Relaxed surfaces of Mo3S4 (R-3)

Miller indices refer to the conventional cell with roughly a = 9.2 Å, c = 10.9 Å. A slab's termination, or an adsorbate's site, needn't be the most stable one. Unless it was free, the lattice is the bulk crystal's, which may come from another functional.

A (11-20) slab (18 Mo and 24 S atoms), relaxed in r2SCAN:
42
Lattice="6.4664 0 0 -0.2794 9.0412 0 0 0 29.3923" pbc="T T F"
S 3.726 0.721 7.187
S 0.672 0.472 8.399
Mo 2.377 8.081 8.533
S 4.381 6.825 8.822
Mo 2.718 1.611 9.151
Mo 4.824 0.172 9.371
S 4.715 2.579 10.002
S 1.295 6.493 9.966
Mo 1.181 8.86 10.69
Mo 3.349 7.288 10.957
S 1.629 2.231 11.222
Mo 3.772 1.08 11.618
S 5.355 8.503 11.641
S 3.758 5.121 11.939
S 2.309 8.42 12.842
S 0.691 5.122 13.132
Mo 2.478 3.459 13.156
S 4.662 2.378 13.485
Mo 2.733 6.273 13.827
Mo 4.943 4.736 14.02
S 1.345 1.984 14.689
S 4.842 7.058 14.704
Mo 1.244 4.305 15.372
Mo 3.454 2.768 15.565
S 1.525 6.663 15.908
Mo 3.709 5.582 16.237
S 5.496 3.919 16.26
S 3.878 0.621 16.551
S 2.428 3.92 17.454
S 0.832 0.538 17.751
Mo 2.415 7.961 17.775
S 4.558 6.811 18.17
Mo 2.838 1.753 18.435
Mo 5.006 0.181 18.703
S 4.892 2.548 19.426
S 1.472 6.462 19.39
Mo 1.363 8.869 20.021
Mo 3.469 7.43 20.241
S 1.806 2.216 20.57
Mo 3.81 0.96 20.86
S 5.515 8.569 20.994
S 2.461 8.32 22.205

A (01-12) slab (18 Mo and 24 S atoms), relaxed in r2SCAN:
42
Lattice="6.4664 0 0 0 9.243 0 0 0 28.6732" pbc="T T F"
S 1.566 0.031 7.229
S 4.675 1.225 7.524
Mo 3.584 8.41 8.186
Mo 2.632 1.49 8.772
S 2.609 6.404 9.096
S 5.617 7.623 9.252
Mo 1.449 8.572 9.592
Mo 4.862 0.651 9.944
S 0.687 1.645 10.24
S 3.762 2.82 10.416
Mo 3.733 7.662 10.84
Mo 2.698 0.915 11.493
S 1.197 4.63 11.818
S 1.599 8.041 11.958
S 4.562 5.819 12.201
S 4.764 9.237 12.34
Mo 3.312 3.765 12.597
Mo 2.39 6.15 13.287
S 2.244 1.856 13.715
S 5.338 3.044 13.756
Mo 1.084 3.952 14.119
Mo 4.823 5.291 14.554
S 0.57 6.199 14.918
S 3.663 7.387 14.958
Mo 3.518 3.093 15.386
Mo 2.595 5.478 16.076
S 1.143 0.006 16.333
S 1.346 3.424 16.472
S 4.308 1.203 16.715
S 4.71 4.613 16.855
Mo 3.21 8.328 17.18
Mo 2.174 1.581 17.833
S 2.146 6.423 18.257
S 5.221 7.598 18.434
Mo 1.046 8.592 18.729
Mo 4.459 0.671 19.081
S 0.291 1.62 19.421
S 3.298 2.839 19.577
Mo 3.275 7.753 19.902
Mo 2.324 0.833 20.487
S 1.233 8.018 21.149
S 4.341 9.212 21.444

A (2-1-13) slab (24 Mo and 32 S atoms), relaxed in r2SCAN:
56
Lattice="6.4664 0 0 -0.1397 14.5829 0 0 0 28.0199" pbc="T T F"
S 4.446 13.312 7.174
S 1.327 12.08 7.29
Mo 2.4 13.965 8.243
Mo 3.353 11.592 8.487
S 3.658 1.182 9.367
S 0.587 0.035 9.571
S 5.378 11.194 9.749
Mo 4.628 13.572 9.651
Mo 1.208 12.214 9.75
S 2.344 10.004 9.995
S 1.145 3.45 10.098
S 4.416 4.663 10.063
Mo 2.449 14.338 11.015
Mo 3.234 2.824 11.095
Mo 2.351 5.251 11.187
Mo 3.496 11.758 11.215
S 4.504 13.738 12.136
S 1.35 12.483 12.158
S 3.55 7.058 12.298
S 5.212 2.497 12.458
Mo 0.952 3.513 12.51
Mo 4.636 4.876 12.481
S 0.408 5.887 12.511
S 2.127 1.388 12.765
S 0.956 9.16 13.139
S 4.348 10.456 13.113
Mo 2.408 5.553 13.9
Mo 3.341 3.087 13.989
Mo 2.147 11.116 14.031
Mo 3.08 8.65 14.12
S 1.141 3.747 14.906
S 4.532 5.043 14.881
S 3.362 12.815 15.255
S 5.081 8.317 15.509
Mo 0.852 9.327 15.539
Mo 4.536 10.69 15.51
S 0.276 11.706 15.562
S 1.938 7.146 15.722
S 0.985 0.465 15.884
S 4.138 1.721 15.862
Mo 1.993 2.445 16.805
Mo 3.138 8.952 16.833
Mo 2.255 11.379 16.925
Mo 2.9 14.448 17.005
S 4.343 10.753 17.922
S 3.145 4.199 18.025
S 1.073 9.541 17.957
Mo 4.28 1.989 18.27
S 0.111 3.009 18.271
Mo 0.861 0.631 18.369
S 4.902 14.169 18.448
S 1.831 13.021 18.653
Mo 2.136 2.611 19.533
Mo 3.089 0.238 19.777
S 4.161 2.124 20.73
S 1.042 0.891 20.846

A (11-23) slab (24 Mo and 32 S atoms), relaxed in r2SCAN:
56
Lattice="6.4664 0 0 0.1397 14.5829 0 0 0 27.9789" pbc="T T F"
S 1.694 14.101 7.33
Mo 3.711 12.978 7.938
S 4.682 0.556 7.996
S 2.736 10.792 8.137
S 5.759 11.913 8.683
Mo 2.639 0.395 9.261
Mo 1.59 12.655 9.332
S 1.426 8.113 10.105
Mo 5.009 13.813 10.096
Mo 3.887 11.424 10.199
S 0.691 0.066 10.688
S 4.732 9.162 10.727
Mo 3.483 7.064 10.77
S 2.42 4.888 11.041
S 3.775 1.128 11.243
S 1.76 11.386 11.396
S 5.521 6.003 11.496
Mo 2.827 13.56 11.629
Mo 2.617 9.157 11.981
Mo 1.264 6.743 12.061
S 4.888 12.414 12.153
Mo 5.028 7.968 12.862
Mo 3.663 5.592 13.023
S 1.111 2.354 13.146
S 0.774 8.679 13.482
Mo 3.261 1.331 13.609
S 4.538 3.438 13.818
S 3.892 9.823 13.931
S 2.295 13.738 14.048
S 1.509 5.539 14.161
Mo 2.786 7.647 14.37
S 5.273 0.299 14.497
S 4.936 6.623 14.833
Mo 2.384 3.386 14.955
Mo 1.019 1.01 15.116
S 1.299 11.147 15.826
Mo 4.784 2.235 15.918
Mo 3.57 14.403 15.998
Mo 3.36 10.001 16.35
S 0.526 2.974 16.483
S 4.427 12.175 16.582
S 2.273 7.849 16.735
S 3.627 4.089 16.938
Mo 2.564 1.914 17.209
S 5.357 8.912 17.291
S 1.455 14.398 17.252
Mo 2.3 12.137 17.78
S 4.621 0.865 17.874
Mo 1.178 9.748 17.883
Mo 4.597 10.906 18.647
Mo 3.408 8.583 18.718
S 0.428 11.647 19.296
S 3.451 12.769 19.842
S 1.365 8.421 19.983
Mo 2.476 10.582 20.041
S 4.493 9.46 20.649

A (3-1-21) slab (24 Mo and 32 S atoms), relaxed in r2SCAN:
56
Lattice="6.4664 0 0 0.4191 14.3276 0 0 0 28.9962" pbc="T T F"
S 2.768 6.919 7.18
S 5.826 7.111 8.401
Mo 3.775 8.431 8.727
Mo 3.838 5.796 9.009
S 1.781 9.632 9.227
Mo 1.666 7.157 9.423
S 1.831 4.724 9.711
S 2.829 12.757 10.159
S 4.876 9.729 10.44
Mo 5.05 7.272 10.772
S 4.942 4.796 10.884
Mo 2.754 8.758 11.224
S 5.928 13.036 11.335
Mo 2.894 5.871 11.562
Mo 3.883 14.247 11.745
S 0.877 7.25 11.794
Mo 4.074 11.561 11.904
S 1.412 1.085 12.169
Mo 1.688 13.006 12.272
S 1.912 10.614 12.583
S 3.932 7.568 12.954
S 2.502 4.131 13.179
S 4.704 1.188 13.439
Mo 5.409 13.077 13.726
S 5.306 10.667 13.796
Mo 2.546 0.203 14.139
S 5.596 4.508 14.32
Mo 3.18 11.662 14.412
Mo 3.566 5.84 14.584
S 1.15 12.995 14.677
Mo 3.781 2.972 14.857
S 1.439 6.835 15.2
Mo 1.337 4.425 15.27
S 1.623 1.987 15.557
S 4.244 13.371 15.817
S 2.813 9.934 16.042
S 4.834 6.888 16.414
Mo 5.058 4.497 16.725
S 4.915 2.09 16.827
Mo 2.672 5.941 17.092
S 5.869 10.253 17.202
Mo 2.862 3.255 17.251
Mo 3.851 11.631 17.434
S 0.818 4.466 17.662
Mo 3.992 8.744 17.772
S 1.804 12.707 18.113
Mo 1.696 10.23 18.224
S 1.869 7.774 18.557
S 3.917 4.745 18.837
S 4.914 12.778 19.285
Mo 5.08 10.346 19.573
S 4.964 7.87 19.77
Mo 2.908 11.706 19.987
Mo 2.971 9.071 20.269
S 0.92 10.391 20.596
S 3.978 10.584 21.816

A (12-35) slab (36 Mo and 48 S atoms), relaxed in r2SCAN:
84
Lattice="6.4664 0 0 0.1397 23.5456 0 0 0 28.411" pbc="T T F"
S 1.699 23.316 7.319
S 4.687 0.883 7.856
Mo 3.718 22.276 8.059
S 2.742 20.129 8.518
S 5.763 21.308 8.929
Mo 2.643 0.875 9.128
S 1.451 8.819 9.111
Mo 1.595 22.122 9.481
S 4.696 9.957 9.605
Mo 3.519 7.815 9.884
Mo 5.012 23.364 10.1
S 2.459 5.647 10.369
Mo 3.888 21.004 10.491
S 0.694 0.719 10.585
S 5.529 6.784 10.739
S 1.43 17.705 10.786
Mo 2.664 9.94 10.856
S 3.777 1.843 11.008
Mo 1.291 7.619 11.194
S 4.73 18.818 11.285
Mo 3.481 16.739 11.578
Mo 2.832 23.297 11.65
S 1.76 21.112 11.684
Mo 4.964 8.92 11.827
S 2.425 14.607 12.097
Mo 3.647 6.491 12.298
S 0.738 9.762 12.283
S 4.892 22.221 12.31
S 5.518 15.772 12.424
Mo 2.613 18.963 12.528
S 1.117 3.298 12.744
S 3.849 10.908 12.721
Mo 1.265 16.568 12.892
Mo 3.266 2.332 13.331
S 4.547 4.452 13.303
Mo 2.74 8.74 13.307
S 1.505 6.598 13.384
Mo 5.023 17.882 13.549
S 4.918 7.758 13.921
S 2.162 0.223 14.027
Mo 3.667 15.532 13.995
S 0.77 18.663 14.072
S 5.278 1.411 14.339
Mo 2.38 4.542 14.416
S 3.886 19.851 14.384
S 1.129 12.316 14.49
Mo 1.025 2.192 14.862
S 4.542 13.476 15.027
Mo 3.307 11.334 15.104
S 1.501 15.622 15.108
Mo 2.781 17.742 15.079
Mo 4.782 3.506 15.519
S 2.198 9.166 15.689
S 4.931 16.776 15.667
Mo 3.434 1.111 15.883
S 0.529 4.302 15.987
S 5.309 10.312 16.128
Mo 2.4 13.583 16.113
S 1.295 21.399 16.101
S 3.622 5.467 16.314
Mo 1.083 11.154 16.584
S 4.427 22.508 16.727
Mo 2.567 3.335 16.833
Mo 3.355 20.322 16.761
S 1.317 1.256 17.126
Mo 4.756 12.455 17.217
S 2.27 18.231 17.403
S 4.617 2.369 17.625
Mo 3.383 10.134 17.555
S 0.518 13.29 17.672
S 5.353 19.355 17.826
Mo 2.299 22.616 17.92
S 3.588 14.427 18.042
Mo 1.175 20.255 18.311
Mo 2.528 12.259 18.527
S 1.352 10.117 18.806
Mo 4.592 21.497 18.93
S 4.596 11.255 19.3
Mo 3.404 19.199 19.283
S 0.424 22.312 19.482
S 3.445 23.49 19.893
Mo 2.469 21.344 20.352
S 1.36 19.191 20.555
S 4.488 20.303 21.092

A (5-2-31) slab (36 Mo and 48 S atoms), relaxed in r2SCAN:
84
Lattice="6.4664 0 0 0.6984 23.0706 0 0 0 29.3378" pbc="T T F"
S 3.061 15.185 7.168
S 6.115 15.215 8.406
Mo 4.127 13.833 8.838
Mo 4.065 16.484 8.896
S 2.852 6.413 8.979
S 2.122 12.678 9.394
Mo 1.958 15.13 9.424
S 2.073 17.611 9.549
S 5.911 6.415 10.199
Mo 3.929 5.037 10.632
S 5.226 12.601 10.573
Mo 3.869 7.678 10.731
Mo 5.333 15.069 10.777
S 5.163 17.547 10.765
S 3.119 20.588 10.888
S 1.926 3.864 11.179
Mo 1.754 6.308 11.216
S 1.863 8.792 11.348
Mo 3.174 13.583 11.377
Mo 3.04 16.49 11.421
S 1.162 14.923 11.787
S 6.218 20.71 12.087
S 5.026 3.759 12.329
Mo 4.369 19.168 12.455
Mo 5.152 6.226 12.574
S 4.977 8.688 12.639
Mo 4.172 21.85 12.662
S 2.778 11.649 12.761
S 4.216 15.082 12.979
S 2.206 18.154 13.008
Mo 1.976 20.559 13.015
Mo 2.991 4.723 13.188
Mo 2.81 7.636 13.227
S 2.12 22.963 13.219
S 0.966 6.034 13.584
S 5.865 11.892 13.934
S 5.596 18.036 14.216
Mo 4.064 10.283 14.27
Mo 3.833 13.169 14.377
Mo 5.7 20.433 14.465
S 5.416 22.882 14.505
S 2.584 2.815 14.577
S 4.022 6.243 14.761
S 1.889 9.247 14.833
Mo 1.604 11.695 14.873
Mo 3.472 18.959 14.961
S 1.709 14.092 15.121
Mo 3.241 21.846 15.067
S 1.44 20.236 15.404
S 5.641 3.024 15.754
Mo 3.797 1.421 16.111
Mo 3.615 4.335 16.15
S 5.185 9.166 16.118
Mo 5.328 11.57 16.323
S 5.099 13.975 16.329
S 3.089 17.047 16.359
S 4.526 20.479 16.576
S 1.629 0.37 16.699
Mo 3.132 10.279 16.676
Mo 1.454 2.831 16.763
Mo 2.935 12.96 16.882
S 1.58 5.299 17.009
S 1.086 11.419 17.251
S 6.142 17.206 17.551
Mo 4.265 15.639 17.916
S 4.743 0.266 17.99
Mo 4.13 18.546 17.961
Mo 4.852 2.75 18.122
S 4.68 5.194 18.159
S 4.185 11.541 18.449
Mo 2.737 1.379 18.607
S 2.142 14.582 18.573
Mo 1.972 17.059 18.561
Mo 2.677 4.021 18.706
S 2.078 19.527 18.765
S 0.695 2.642 19.139
S 5.231 14.517 19.789
Mo 5.346 16.999 19.914
S 5.183 19.45 19.944
S 3.754 2.645 20.359
Mo 3.239 15.644 20.442
Mo 3.178 18.295 20.5
S 1.189 16.914 20.932
S 4.244 16.943 22.17

A (3-2-15) slab (36 Mo and 48 S atoms), relaxed in r2SCAN:
84
Lattice="6.4664 0 0 -0.1397 23.5456 0 0 0 28.411" pbc="T T F"
S 1.609 0.362 7.239
S 4.722 1.604 7.296
Mo 3.488 23.261 8.351
Mo 2.674 2.103 8.452
S 1.362 14.914 9.028
S 4.614 16.155 9.055
S 5.521 22.709 9.539
S 2.502 21.481 9.637
Mo 1.493 0.155 9.698
Mo 4.901 1.526 9.785
S 3.789 3.735 9.813
S 0.722 2.562 9.851
Mo 3.424 14.296 10.142
Mo 2.574 16.626 10.203
S 1.228 5.875 10.834
S 4.507 7.097 10.955
Mo 3.651 23.066 11.085
Mo 2.713 2.097 11.244
S 5.426 13.678 11.337
S 2.354 12.484 11.421
Mo 1.186 14.616 11.415
Mo 4.884 16.07 11.5
S 3.778 18.245 11.526
S 0.654 17.016 11.591
Mo 3.326 5.133 11.738
S 1.64 0.088 12.12
Mo 2.441 7.519 12.148
S 4.771 1.371 12.273
S 1.143 20.191 12.638
S 4.531 21.509 12.77
Mo 3.539 14.008 12.884
Mo 2.658 16.485 12.923
S 5.299 4.627 13.04
S 2.216 3.474 13.197
Mo 1.035 5.608 13.226
Mo 4.732 6.983 13.379
S 0.499 7.961 13.54
S 3.64 9.167 13.487
Mo 3.276 19.588 13.556
S 1.385 14.546 13.815
Mo 2.337 22.024 13.776
S 4.825 15.797 13.883
S 0.943 11.221 14.528
Mo 3.431 4.993 14.635
S 4.383 12.471 14.596
Mo 2.492 7.429 14.855
S 2.128 17.851 14.924
S 5.269 19.057 14.871
Mo 1.036 20.035 15.032
Mo 4.733 21.409 15.185
S 3.552 23.543 15.214
S 0.469 22.391 15.371
Mo 3.11 10.532 15.488
Mo 2.229 13.01 15.527
S 1.237 5.508 15.641
S 4.624 6.827 15.773
S 1.136 2.1 16.138
S 4.268 3.383 16.291
Mo 3.327 19.499 16.263
Mo 2.442 21.884 16.673
S 5.114 10.001 16.82
S 1.99 8.772 16.885
Mo 0.884 10.947 16.911
Mo 4.582 12.401 16.996
S 3.414 14.533 16.99
S 0.342 13.339 17.074
Mo 3.195 1.375 17.167
Mo 2.117 3.951 17.326
S 1.261 19.921 17.455
S 4.54 21.142 17.577
Mo 3.194 10.392 18.208
Mo 2.344 12.721 18.269
S 5.186 0.91 18.56
Mo 1.007 1.945 18.626
S 1.979 23.283 18.598
Mo 4.414 3.317 18.713
S 3.266 5.536 18.774
S 0.247 4.308 18.872
S 1.154 10.862 19.356
S 4.406 12.104 19.383
Mo 3.233 1.369 19.959
Mo 2.28 3.756 20.06
S 1.186 1.868 21.115
S 4.299 3.109 21.172

A (32-51) slab (36 Mo and 48 S atoms), relaxed in r2SCAN:
84
Lattice="6.4664 0 0 -0.6984 23.0706 0 0 0 28.8464" pbc="T T F"
S 3.991 0.443 7.319
S 4.196 20.358 8.249
Mo 2.125 21.594 8.284
S 0.17 23.039 8.398
S 3.455 9.275 9.042
Mo 4.423 22.569 9.221
S 0.831 19.801 9.313
Mo 2.867 0.892 9.415
S 4.376 6.052 10.028
Mo 2.372 7.349 10.004
S 0.394 8.796 10.16
S 4.932 1.642 10.333
Mo 2.936 20.341 10.346
Mo 0.654 21.889 10.489
S 3.333 18.009 10.899
S 1.268 5.491 11.04
Mo 4.559 8.274 11.036
Mo 2.44 9.729 11.156
S 4.915 21.35 11.283
S 1.576 1.059 11.47
Mo 3.048 22.918 11.572
S 4.196 14.867 11.886
Mo 2.156 16.151 11.894
S 0.219 17.633 12.017
Mo 3.306 6.031 12.204
Mo 1.135 7.655 12.248
S 4.441 10.504 12.154
S 1.791 21.041 12.453
S 3.702 3.741 12.756
S 1.075 14.305 12.939
Mo 4.395 17.088 12.921
Mo 2.238 18.682 12.982
S 5.326 7.06 13.097
S 1.316 9.883 13.304
Mo 3.494 8.686 13.407
Mo 2.476 1.856 13.615
S 4.655 0.672 13.727
S 0.626 3.481 13.893
S 4.316 19.31 13.989
Mo 3.125 14.851 14.053
Mo 0.929 16.488 14.101
S 2.262 6.809 14.25
S 3.506 12.559 14.596
Mo 4.839 2.879 14.745
Mo 2.643 4.517 14.794
S 1.452 0.057 14.857
S 5.141 15.886 14.953
S 1.113 18.695 15.12
Mo 3.292 17.512 15.232
Mo 2.274 10.682 15.439
S 4.451 9.484 15.543
S 0.442 12.307 15.749
Mo 3.53 0.686 15.864
Mo 1.373 2.279 15.926
S 4.693 5.063 15.907
S 2.066 15.626 16.09
S 3.279 21.397 16.393
Mo 4.633 11.712 16.598
Mo 2.462 13.337 16.642
S 1.327 8.863 16.692
S 5.549 1.735 16.83
Mo 3.612 3.216 16.952
S 1.572 4.5 16.96
Mo 2.021 19.52 17.274
S 4.192 18.308 17.377
S 0.154 21.088 17.563
Mo 3.328 9.639 17.69
Mo 1.209 11.094 17.811
S 4.5 13.876 17.806
S 2.435 1.358 17.948
Mo 4.415 20.549 18.358
S 0.836 17.725 18.513
Mo 2.134 22.097 18.5
S 5.374 10.571 18.686
Mo 3.396 12.018 18.842
S 1.392 13.316 18.818
Mo 2.901 18.476 19.432
S 4.238 22.637 19.534
Mo 0.646 19.869 19.626
S 2.313 10.093 19.804
S 4.9 19.399 20.449
Mo 2.945 20.844 20.563
S 0.874 22.08 20.597
S 1.777 18.925 21.527
